Relaxed crystal structures

Li3Nd3W2O12 (Ia-3d), relaxed in r2SCAN:
{"group": "Ia-3d", "cell": {"a": 12.488}, "sites": [["Li", "24d", 0.375, 0, 0.25], ["Nd", "24c", 0.125, 0, 0.25], ["W", "16a", 0, 0, 0], ["O", "96h", 0.0289, 0.0513, 0.6427]]}

LiNd2RuO6 (P21/c), relaxed in r2SCAN:
{"group": "P2_1/c", "cell": {"a": 5.424, "b": 5.74, "c": 9.39, "beta": 124.83}, "sites": [["Li", "2a", 0, 0, 0], ["Nd", "4e", 0.2336, 0.0677, 0.7489], ["Ru", "2d", 0.5, 0, 0.5], ["O", "4e", 0.1618, 0.1876, 0.4543], ["O", "4e", 0.2659, 0.7136, 0.4502], ["O", "4e", 0.3481, 0.0268, 0.2562]]}

Li3Nd3Te2O12 (Ia-3d), relaxed in r2SCAN:
{"group": "Ia-3d", "cell": {"a": 12.589}, "sites": [["Li", "24d", 0.375, 0, 0.25], ["Nd", "24c", 0.125, 0, 0.25], ["Te", "16a", 0, 0, 0], ["O", "96h", 0.0275, 0.0496, 0.6429]]}

Li3Nd3Mo2O12 (Ia-3d), relaxed in r2SCAN:
{"group": "Ia-3d", "cell": {"a": 12.461}, "sites": [["Li", "24d", 0.375, 0, 0.25], ["Nd", "24c", 0.125, 0, 0.25], ["Mo", "16a", 0, 0, 0], ["O", "96h", 0.0291, 0.0517, 0.6426]]}

Li3Nd3Te2O12 (Ia-3d), relaxed in PBEsol:
{"group": "Ia-3d", "cell": {"a": 12.56}, "sites": [["Li", "24d", 0.375, 0, 0.25], ["Nd", "24c", 0.125, 0, 0.25], ["Te", "16a", 0, 0, 0], ["O", "96h", 0.0274, 0.0505, 0.6438]]}

LiNdGeO4 (Pbcn), relaxed in r2SCAN:
{"group": "Pbcn", "cell": {"a": 5.105, "b": 11.95, "c": 5.403}, "sites": [["Li", "4c", 0, 0.2334, 0.25], ["Nd", "4c", 0, 0.887, 0.25], ["Ge", "4c", 0, 0.611, 0.25], ["O", "8d", 0.1755, 0.2973, 0.5473], ["O", "8d", 0.2506, 0.0431, 0.4136]]}

Li3Nd2(BO3)3 (P21/c), relaxed in r2SCAN:
{"group": "P2_1/c", "cell": {"a": 5.773, "b": 14.114, "c": 9.341, "beta": 113.05}, "sites": [["Li", "4e", 0.0515, 0.1113, 0.2088], ["Li", "4e", 0.4236, 0.6657, 0.4953], ["Li", "4e", 0.4174, 0.2151, 0.2094], ["Nd", "4e", 0.0587, 0.6641, 0.6922], ["Nd", "4e", 0.3467, 0.0027, 0.6595], ["B", "4e", 0.1134, 0.6768, 0.0176], ["B", "4e", 0.2634, 0.0146, 0.0136], ["B", "4e", 0.3841, 0.1636, 0.4715], ["O", "4e", 0.045, 0.5945, 0.9311], ["O", "4e", 0.0922, 0.7376, 0.4447], ["O", "4e", 0.1542, 0.0068, 0.8539], ["O", "4e", 0.212, 0.6694, 0.1776], ["O", "4e", 0.3102, 0.1025, 0.0815], ["O", "4e", 0.3205, 0.2426, 0.3786], ["O", "4e", 0.3247, 0.5655, 0.6052], ["O", "4e", 0.3346, 0.0745, 0.4064], ["O", "4e", 0.4939, 0.169, 0.6313]]}

LiNdTiO4 (P4/nmm), relaxed in r2SCAN:
{"group": "P4/nmm", "origin": 2, "cell": {"a": 3.712, "c": 12.152}, "sites": [["Li", "2a", 0.75, 0.25, 0], ["Nd", "2c", 0.25, 0.25, 0.3833], ["Ti", "2c", 0.25, 0.25, 0.7925], ["O", "2c", 0.25, 0.25, 0.576], ["O", "2c", 0.25, 0.25, 0.939], ["O", "4f", 0.75, 0.25, 0.2485]]}

LiNdSn2O6 (Pmc21), relaxed in r2SCAN:
{"group": "Pmc2_1", "cell": {"a": 7.969, "b": 5.472, "c": 5.655}, "sites": [["Li", "2a", 0, 0.2167, 0], ["Nd", "2b", 0.5, 0.2347, 0.0617], ["Sn", "4c", 0.2336, 0.2553, 0.6061], ["O", "2a", 0, 0.1231, 0.6266], ["O", "2b", 0.5, 0.3393, 0.6353], ["O", "4c", 0.2105, 0.422, 0.936], ["O", "4c", 0.3121, 0.0368, 0.3309]]}
